Relaxed surfaces of CsZn2As2 (I4/mmm)

Miller indices refer to the conventional cell with roughly a = 4.0 Å, c = 15.6 Å. A slab's termination, or an adsorbate's site, needn't be the most stable one. Unless it was free, the lattice is the bulk crystal's, which may come from another functional.

A (001) slab (8 As, 4 Cs and 8 Zn atoms), relaxed in r2SCAN:
20
Lattice="5.6721 0 0 0 5.6721 0 0 0 32.3465" pbc="T T F"
Cs 0 0 8.589
As 2.836 0 10.636
As 0 2.836 10.636
Zn 1.415 1.415 12.197
Zn 4.257 1.415 12.197
Zn 1.415 4.257 12.197
Zn 4.257 4.257 12.197
As 2.836 2.836 13.741
As 0 0 13.76
Cs 2.836 0 16.173
Cs 0 2.836 16.173
As 0 0 18.606
As 2.836 2.836 18.587
Zn 1.421 1.421 20.149
Zn 4.251 1.421 20.149
Zn 1.421 4.251 20.149
Zn 4.251 4.251 20.149
As 2.836 0 21.711
As 0 2.836 21.711
Cs 2.836 2.836 23.758

A (001) slab (4 As, 2 Cs and 4 Zn atoms), relaxed in r2SCAN with the first 4 atoms held:
10
Lattice="4.0108 0 0 0 4.0108 0 0 0 29.9105" pbc="T T F"
Zn 2.005 0 12.182
Zn 0 2.005 12.182
As 0 0 13.737
Cs 2.005 2.005 16.173
Cs 0 0 8.673
As 2.005 2.005 10.626
As 0 0 18.584
Zn 2.005 0 20.147
Zn 0 2.005 20.147
As 2.005 2.005 21.727

A (211) slab (12 As, 6 Cs and 12 Zn atoms), relaxed in r2SCAN with the first 12 atoms held:
30
Lattice="8.4721 0 0 -2.8482 8.5042 0 0 0 26.531" pbc="T T F"
As 4.278 3.324 11.211
As 0.397 4.862 11.755
Zn 3.287 1.101 11.929
Cs 5.624 6.613 12.374
Zn 2.337 3.62 12.82
As 2.379 8.363 12.994
As 1.346 1.397 13.537
Zn 1.388 6.14 13.711
Cs 6.573 3.147 14.157
Zn 3.287 0.155 14.602
As 3.328 4.898 14.776
As -0.553 6.436 15.32
As 1.706 3.676 7.937
As 3.066 5.746 8.123
Cs 6.656 5.091 8.316
Zn 1.371 7.24 8.631
Zn 3.035 2.235 9.361
As -0.42 8.354 9.653
Zn 2.317 4.665 10.247
Cs 7.681 1.627 10.377
Zn 1.096 7.142 11.276
Zn 2.629 2.617 15.255
Cs 4.516 8.133 16.154
Zn 1.408 5.095 16.284
As 4.145 1.406 16.878
Zn 0.69 7.525 17.17
Zn 2.354 2.52 17.9
Cs 5.541 4.669 18.215
As 0.659 4.014 18.408
As 2.019 6.084 18.594

A (114) slab (24 As, 12 Cs and 24 Zn atoms), relaxed in r2SCAN:
60
Lattice="10.1955 0 0 -3.1556 10.8966 0 0 0 30.2516" pbc="T T F"
As 2.688 3.676 7.83
Cs 0.813 0.195 7.923
As 3.739 9.949 8.809
Zn 2.787 5.292 9.519
Zn 3.713 2.492 9.556
As 0.935 3.277 9.648
As -0.057 8.818 9.551
Zn 2.406 8.191 9.678
Zn 1.681 10.696 9.724
Cs 7.819 2.294 10.328
Cs 6.488 7.758 10.275
As 4.409 1.44 11.513
As 2.95 6.589 11.457
Zn 1.942 2.058 11.68
Zn 1.171 4.782 11.702
Zn 0.46 7.511 11.655
Zn -0.341 10.218 11.652
As 0.387 0.077 11.867
As -1.201 5.599 11.906
Cs 3.998 9.996 12.816
Cs 5.624 4.595 12.954
As 1.953 3.517 13.745
As 0.429 8.986 13.748
Zn 0.376 1.546 13.957
Zn -0.429 4.341 13.987
Zn -1.174 7.049 13.992
Zn -1.963 9.76 13.96
As 8.192 2.367 14.17
As 6.61 7.826 14.216
Cs 4.687 1.34 15.138
Cs 3.081 6.815 15.113
As 1.158 0.329 16.035
As -0.423 5.788 16.081
Zn 8.943 1.106 16.259
Zn 8.197 3.814 16.264
Zn 7.393 6.609 16.295
Zn 6.576 9.292 16.292
As 5.815 4.638 16.507
As 4.184 10.066 16.504
Cs 2.145 3.56 17.298
Cs 0.615 9.056 17.435
As 8.97 2.556 18.346
As 7.382 8.078 18.385
Zn 6.597 3.373 18.55
Zn 7.308 0.644 18.597
Zn 5.827 6.097 18.572
Zn 4.954 8.834 18.6
As 3.36 6.715 18.739
As 4.818 1.566 18.795
Cs -0.05 5.861 19.924
Cs 1.281 0.397 19.976
Zn 2.932 8.355 20.528
As 6.834 4.878 20.603
Zn 2.207 10.861 20.574
Zn 4.982 2.863 20.733
Zn 4.056 5.663 20.696
As 4.67 10.233 20.7
As 0.874 9.102 21.443
Cs 6.955 7.959 22.329
As 5.08 4.479 22.422
